Relaxed crystal structures

LiFeP (P4/nmm), relaxed in r2SCAN:
{"group": "P4/nmm", "origin": 2, "cell": {"a": 3.654, "c": 5.896}, "sites": [["Li", "2c", 0.25, 0.25, 0.3471], ["Fe", "2a", 0.75, 0.25, 0], ["P", "2c", 0.25, 0.25, 0.7916]]}

LiFeP (P4/nmm), relaxed in PBEsol:
{"group": "P4/nmm", "origin": 2, "cell": {"a": 3.645, "c": 5.825}, "sites": [["Li", "2c", 0.25, 0.25, 0.346], ["Fe", "2a", 0.75, 0.25, 0], ["P", "2c", 0.25, 0.25, 0.7929]]}
